Relaxed structures from a DFT study of these cases:
- methanethiol adsorbed on amorphous SiO2 with 4.1 OH per nm²
- the reaction MeSH → SMe* + H* (by S-H scission, opening one of the surface's Si-O bonds; MeSH = methanethiol) on amorphous SiO2 with 4.1 OH per nm²
- the reaction OH* + MeSH → SMe* + H2O (MeSH = methanethiol) on amorphous SiO2 with 4.1 OH per nm²

They can include metastable forms and reference structures, such as a clean host or a free molecule. Learned potentials proposed many of the starting structures, and made any amorphous part.

A slab (CH16O60SSi29), relaxed in r2SCAN+rVV10 with the first 34 atoms held:
107
Lattice="12.0481 0 0 -0.1842 12.0409 0 0 0 27.5" pbc="T T F"
H 6.495 8.504 6
H 1.397 2.37 6.221
H 5.891 4.253 6.189
H 11.44 11.547 6.236
O 0.269 11.59 6.618
O 0.771 2.226 6.933
O 8.161 3.645 7.092
H 10.634 4.226 7.212
Si 6.606 3.958 7.436
Si 6.571 8.685 7.449
Si 0.771 0.764 7.654
O 7.192 10.182 7.744
H 2.94 4.14 7.884
Si 9.444 3.98 8.027
O 5.941 2.668 8.148
O 7.549 7.546 8.092
O 5.076 8.57 8.086
O 2.237 0.405 8.21
O 6.488 5.182 8.481
O 9.145 0.083 8.704
O 11.695 0.874 8.784
O 9.067 5.368 8.81
O 3.884 10.753 8.875
O 9.703 2.679 8.951
Si 7.654 6.183 8.968
Si 7.948 10.878 9
Si 3.326 0.06 9.346
Si 10.2 1.178 9.301
Si 4.285 9.267 9.312
O 8.806 9.659 9.647
O 2.968 8.441 9.835
O 6.863 11.426 10.101
O 5.329 9.28 10.562
O 2.308 11.819 10.685
Si 3.016 4.29 9.33
O 3.009 5.885 9.46
O 4.47 1.164 9.661
Si 5.368 2.513 9.669
O 4.386 3.746 9.99
O 1.81 3.575 10.15
O 7.319 6.418 10.535
Si 2.85 7.019 10.568
O 6.533 2.618 10.805
O 10.348 1.091 10.902
Si 9.196 9.469 11.215
O 1.402 6.789 11.264
O 10.683 9.989 11.498
O 11.729 3.266 11.554
O 4.133 7.025 11.574
Si 1.296 3.304 11.663
O 8.998 7.956 11.713
Si 7.105 11.487 11.705
O 9.043 3.173 11.786
Si 10.451 2.353 11.923
Si 4.96 8.399 11.91
O 7.961 0.857 12.048
Si 7.607 2.431 12.011
Si 7.654 7.078 11.966
Si 2.009 0.274 12.143
O 8.178 10.357 12.103
O 1.946 1.912 12.234
O 0.332 11.779 12.371
O 6.405 7.993 12.491
O 1.693 4.574 12.628
Si 1.167 6.124 12.729
O 5.86 11.315 12.723
O 3.963 9.254 12.845
Si 11.423 10.569 12.812
O 7.938 6.04 13.164
O 11.704 6.147 13.32
O 2.761 11.617 13.273
O 10.728 1.814 13.412
O 0.227 9.314 13.368
O 7.109 2.765 13.514
O 1.961 7.163 13.707
O 10.355 11.224 13.865
Si 3.366 10.267 13.96
Si 1.166 8.442 14.369
Si 5.95 11.271 14.376
Si 10.289 0.683 14.484
H 8.011 10.388 14.481
Si 8.247 6.437 14.726
O 8.747 0.99 14.836
H 3.119 4.508 14.766
Si 11.196 6.578 14.829
O 9.705 7.172 14.75
O 6.221 0.727 14.94
Si 7.361 1.867 14.873
H 1.42 2.484 14.878
O 2.283 9.482 14.883
O 7.132 10.26 14.858
O 4.571 10.67 14.937
H 7.023 8.297 15.155
O 7.108 7.358 15.374
O 0.15 7.733 15.416
O 8.379 5.077 15.612
H 3.909 3.219 15.723
C 3.121 3.969 15.709
O 11.233 0.762 15.793
H 11.902 4.662 15.828
O 11.131 5.273 15.791
H 9.298 4.905 15.887
S 1.513 3.183 16.02
H 7.529 3.71 16.068
O 7.241 2.78 16.175
H 10.968 1.303 16.538
H 3.284 4.668 16.527
